Relaxed structures from a DFT study of the reaction GeH4(g) + H* → GeH3* + H2(g) (exchange with a surface group; the molecule's H atom bonds to the surface group's H atom, and the rest of the molecule stays on the surface) at a surface Ga atom on H-covered GaN(0001)

They can include metastable forms and reference structures, such as a clean host or a free molecule. Learned potentials proposed many of the starting structures, and made any amorphous part.

A slab (B3F9Ga48GeH22N48), relaxed in r2SCAN+rVV10 with the first 45 atoms held:
131
Lattice="11.0051 0 0 -5.5026 9.5307 0 0 0 30" pbc="T T F"
F 3.091 1.156 6
F 8.459 2.099 6
F -0.544 3.099 6
F -2.412 4.332 6
F 2.956 5.276 6
F 4.958 6.276 6
F 3.091 7.509 6
F -2.546 8.453 6
F -0.544 9.453 6
B 3.668 0 6.457
B -1.834 3.177 6.457
B 3.668 6.354 6.457
H 9.171 0 6.987
H 0.917 1.588 6.987
H 6.42 1.588 6.987
H 3.668 3.177 6.987
H 0.917 4.765 6.987
H 6.42 4.765 6.987
H -1.834 6.354 6.987
H -4.585 7.942 6.987
H 0.917 7.942 6.987
N 3.668 0 7.997
N 9.171 0 7.997
N 0.917 1.588 7.997
N 6.42 1.588 7.997
N -1.834 3.177 7.997
N 3.668 3.177 7.997
N 0.917 4.765 7.997
N 6.42 4.765 7.997
N -1.834 6.354 7.997
N 3.668 6.354 7.997
N -4.585 7.942 7.997
N 0.917 7.942 7.997
Ga 1.834 0 8.635
Ga 7.337 0 8.635
Ga -0.917 1.588 8.635
Ga 4.586 1.588 8.635
Ga 1.834 3.177 8.635
Ga 7.337 3.177 8.635
Ga -0.917 4.765 8.635
Ga 4.585 4.765 8.635
Ga -3.668 6.354 8.635
Ga 1.834 6.354 8.635
Ga -0.917 7.942 8.635
Ga 4.585 7.942 8.635
N 1.829 0 10.577
N 7.336 0 10.566
N -0.915 1.585 10.58
N 4.588 1.593 10.577
N 1.835 3.177 10.566
N 7.332 3.176 10.58
N -0.915 4.769 10.58
N 4.587 4.762 10.58
N -3.668 6.354 10.566
N 1.83 6.354 10.581
N -0.914 7.938 10.577
N 4.588 7.946 10.58
Ga 3.668 0 11.22
Ga 9.169 0 11.225
Ga 0.919 1.588 11.227
Ga 6.418 1.587 11.227
Ga -1.834 3.177 11.224
Ga 3.668 3.175 11.227
Ga 0.918 4.764 11.225
Ga 6.42 4.767 11.225
Ga -1.835 6.356 11.227
Ga 3.668 6.354 11.225
Ga -4.584 7.943 11.227
Ga 0.916 7.944 11.227
N 3.668 0 13.174
N 9.165 0 13.162
N 0.923 1.592 13.163
N 6.419 1.582 13.163
N -1.834 3.177 13.19
N 3.663 3.173 13.163
N 0.921 4.76 13.162
N 6.423 4.771 13.162
N -1.84 6.357 13.163
N 3.668 6.354 13.192
N -4.58 7.94 13.163
N 0.917 7.949 13.163
Ga 1.823 0 13.815
Ga -0.9 1.563 13.802
Ga 4.591 1.598 13.815
Ga 7.307 3.175 13.802
Ga 4.599 4.738 13.803
Ga -0.904 4.792 13.802
Ga 1.804 6.356 13.803
Ga -0.912 7.933 13.815
Ga 4.602 7.967 13.803
Ga 7.336 0 13.85
Ga 1.835 3.176 13.85
Ga -3.668 6.355 13.85
N 1.816 0.001 15.759
N 7.337 0 15.762
N 4.595 1.604 15.76
N 10.099 1.567 15.763
N 1.834 3.178 15.762
N 7.312 3.178 15.763
N 4.598 4.744 15.765
N -0.904 4.786 15.763
N -3.669 6.353 15.762
N 1.81 6.354 15.765
N -0.909 7.927 15.76
N 4.598 7.964 15.765
Ga -1.834 3.177 16.033
Ga 3.668 6.354 16.035
Ga 3.668 0 16.181
Ga 9.144 0 16.516
Ga 0.932 1.603 16.505
Ga 6.425 1.568 16.505
Ga 3.648 3.17 16.507
Ga 0.93 4.742 16.516
Ga 6.433 4.788 16.516
Ga -1.854 6.359 16.505
Ga -4.569 7.928 16.506
Ga 0.921 7.963 16.506
H 3.663 0.001 18.034
H 9.177 0 18.066
H 0.922 1.585 18.057
H 6.415 1.587 18.057
H 3.668 3.161 18.059
H 0.914 4.771 18.066
H 6.417 4.76 18.066
H -1.833 6.359 18.057
H -4.571 7.951 18.059
H 0.903 7.951 18.059
Ge 3.671 0 19.612
H 2.213 0.111 19.996
H 4.499 1.209 19.986
H -1.196 8.21 19.986

A slab (B3F9Ga48GeH20N48), relaxed in r2SCAN+rVV10 with the first 45 atoms held:
129
Lattice="11.0051 0 0 -5.5026 9.5307 0 0 0 30" pbc="T T F"
F 3.091 1.156 6
F 8.459 2.099 6
F -0.544 3.099 6
F -2.412 4.332 6
F 2.956 5.276 6
F 4.958 6.276 6
F 3.091 7.509 6
F -2.546 8.453 6
F -0.544 9.453 6
B 3.668 0 6.457
B -1.834 3.177 6.457
B 3.668 6.354 6.457
H 9.171 0 6.987
H 0.917 1.588 6.987
H 6.42 1.588 6.987
H 3.668 3.177 6.987
H 0.917 4.765 6.987
H 6.42 4.765 6.987
H -1.834 6.354 6.987
H -4.585 7.942 6.987
H 0.917 7.942 6.987
N 3.668 0 7.997
N 9.171 0 7.997
N 0.917 1.588 7.997
N 6.42 1.588 7.997
N -1.834 3.177 7.997
N 3.668 3.177 7.997
N 0.917 4.765 7.997
N 6.42 4.765 7.997
N -1.834 6.354 7.997
N 3.668 6.354 7.997
N -4.585 7.942 7.997
N 0.917 7.942 7.997
Ga 1.834 0 8.635
Ga 7.337 0 8.635
Ga -0.917 1.588 8.635
Ga 4.586 1.588 8.635
Ga 1.834 3.177 8.635
Ga 7.337 3.177 8.635
Ga -0.917 4.765 8.635
Ga 4.585 4.765 8.635
Ga -3.668 6.354 8.635
Ga 1.834 6.354 8.635
Ga -0.917 7.942 8.635
Ga 4.585 7.942 8.635
N 7.338 -0.001 10.57
N 4.587 1.591 10.581
N 10.09 1.58 10.581
N 1.834 3.177 10.566
N 7.332 3.172 10.579
N -0.915 4.769 10.58
N 4.588 4.762 10.577
N -3.669 6.358 10.564
N 1.828 6.355 10.576
N -0.912 7.943 10.581
N 4.587 7.948 10.576
N -3.672 9.529 10.583
Ga 3.669 0.001 11.229
Ga 0.918 1.589 11.225
Ga 6.418 1.584 11.228
Ga -1.833 3.173 11.219
Ga 3.668 3.177 11.225
Ga 0.92 4.768 11.226
Ga 6.423 4.767 11.217
Ga -1.835 6.358 11.218
Ga 3.667 6.358 11.217
Ga 0.921 7.942 11.232
Ga 6.413 7.943 11.231
Ga 3.668 9.526 11.237
N 6.431 4.773 13.147
N 3.668 0.004 13.201
N 0.921 1.594 13.162
N 6.414 1.579 13.17
N 3.663 3.181 13.161
N 9.173 3.169 13.182
N 0.924 4.766 13.162
N -1.839 6.361 13.151
N 3.666 6.358 13.166
N 0.927 7.944 13.17
N 6.407 7.939 13.168
N 3.663 9.52 13.178
Ga 4.592 1.622 13.816
Ga 10.103 1.557 13.805
Ga 1.833 3.181 13.842
Ga 7.309 3.176 13.788
Ga -0.907 4.791 13.783
Ga 4.6 4.766 13.785
Ga -3.667 6.36 13.836
Ga 1.831 6.353 13.827
Ga -0.897 7.919 13.805
Ga 4.582 7.939 13.847
Ga -3.702 9.527 13.806
Ga 1.834 9.528 13.863
N 7.318 3.165 15.745
N -0.925 4.788 15.734
N 4.624 4.754 15.706
N -3.661 6.367 15.742
N 7.332 0.003 15.777
N -0.899 1.561 15.771
N 4.58 1.623 15.809
N 1.829 3.182 15.76
N 1.822 6.348 15.771
N -0.901 7.926 15.765
N 4.578 7.931 15.805
N -3.699 9.529 15.767
Ga -1.832 3.171 16.023
Ga -1.843 9.525 16.045
Ga 3.667 6.31 16.262
Ga 0.933 1.61 16.516
Ga 6.44 1.573 16.526
Ga 3.648 3.227 16.468
Ga 0.898 4.759 16.483
Ga 6.449 4.789 16.461
Ga -1.863 6.355 16.507
Ga 6.423 7.914 16.521
Ga 0.936 7.953 16.522
Ga 3.646 9.519 16.531
H 0.796 4.77 18.026
H 6.48 4.778 18.006
H 9.172 0.02 18.08
H 0.961 1.605 18.069
H 6.411 1.634 18.076
H 3.582 5.756 18.11
H -1.829 6.344 18.054
H -4.559 7.934 18.071
H 0.917 7.932 18.072
Ge 3.617 4.211 18.732
H 4.868 4.3 19.597
H 2.406 4.218 19.659
